Relaxed structures: Zn0.5625Cd0.4375Se/MgSe on InP(001)

Each layer is strained to the substrate's lattice, and an alloy is one quasirandom cell.

A superlattice of the two layers (Cd11Mg24Se48Zn13), relaxed in r2SCAN:
96
Lattice="8.3226 0 0 0 8.3226 0 0 0 35.3975" pbc="T T T"
Zn 0.023 0.023 0.591
Zn 4.138 0.026 0.581
Cd 4.132 4.145 0.64
Zn 0.027 4.137 0.659
Se 6.237 0.006 1.878
Se 2.084 0.092 1.969
Se 6.347 4.166 2.068
Se 1.976 4.051 2.164
Zn 2.058 1.999 3.53
Cd 6.247 2.015 3.579
Cd 2.067 6.301 3.556
Cd 6.256 6.318 3.574
Se 0.123 1.946 5.037
Se 4.025 1.958 5.015
Se 0.005 6.349 5.186
Se 4.156 6.348 5.164
Zn 0.037 0.033 6.566
Zn 4.116 0.036 6.564
Cd 0.049 4.101 6.559
Cd 4.11 4.106 6.556
Se 6.248 0.123 7.857
Se 2.064 0.006 7.986
Se 6.241 4.043 8.091
Se 2.08 4.165 8.224
Zn 2.057 2.016 9.437
Zn 6.267 2.008 9.431
Zn 2.056 6.318 9.444
Cd 6.272 6.317 9.434
Se 4.161 1.94 10.728
Se 0.002 2.049 10.824
Se 4.047 6.368 10.856
Se 0.12 6.259 10.95
Zn 0.038 4.115 12.22
Cd 4.115 4.111 12.214
Zn 0.036 0.034 12.26
Zn 4.122 0.038 12.261
Se 6.24 0.01 13.534
Se 6.35 4.157 13.604
Se 2.078 0.126 13.669
Se 1.967 4.034 13.742
Zn 2.051 2.058 15.2
Cd 6.255 2.061 15.193
Cd 2.061 6.262 15.157
Cd 6.264 6.268 15.166
Se 0.102 2.062 16.705
Se 4.048 2.082 16.655
Se 4.162 6.243 16.753
Se 0.001 6.253 16.801
Mg 0.017 0.021 18.238
Mg 4.14 0.025 18.191
Mg 0.018 4.136 18.208
Mg 4.141 4.14 18.188
Se 2.092 0.007 19.726
Se 6.228 0.022 19.683
Se 6.235 4.14 19.668
Se 2.086 4.156 19.712
Mg 2.085 2.085 21.209
Mg 6.239 2.084 21.193
Mg 2.084 6.24 21.194
Mg 6.238 6.24 21.153
Se 4.166 2.085 22.692
Se 8.318 2.084 22.686
Se 4.173 6.242 22.672
Se 8.312 6.243 22.666
Mg 4.166 4.169 24.171
Mg 8.321 4.169 24.169
Mg 4.165 8.32 24.169
Mg 8.321 8.32 24.167
Se 2.083 0.002 25.659
Se 6.243 0.002 25.663
Se 2.083 4.165 25.658
Se 6.242 4.165 25.662
Mg 2.087 2.085 27.152
Mg 6.24 2.085 27.151
Mg 2.087 6.244 27.15
Mg 6.239 6.243 27.15
Se 0 2.092 28.636
Se 0.001 6.236 28.63
Se 4.164 6.243 28.649
Se 4.165 2.085 28.655
Mg 4.169 -0.001 30.145
Mg 8.32 4.168 30.137
Mg 8.32 8.322 30.104
Mg 4.169 4.168 30.15
Se 2.077 4.17 31.631
Se 2.061 8.319 31.602
Se 6.267 8.311 31.623
Se 6.251 4.177 31.651
Mg 2.054 2.071 33.09
Mg 6.274 2.071 33.105
Mg 2.055 6.257 33.115
Mg 6.277 6.257 33.157
Se 4.157 1.988 34.518
Se 0.009 2.101 34.635
Se 4.144 6.341 34.567
Se 0.029 6.224 34.685
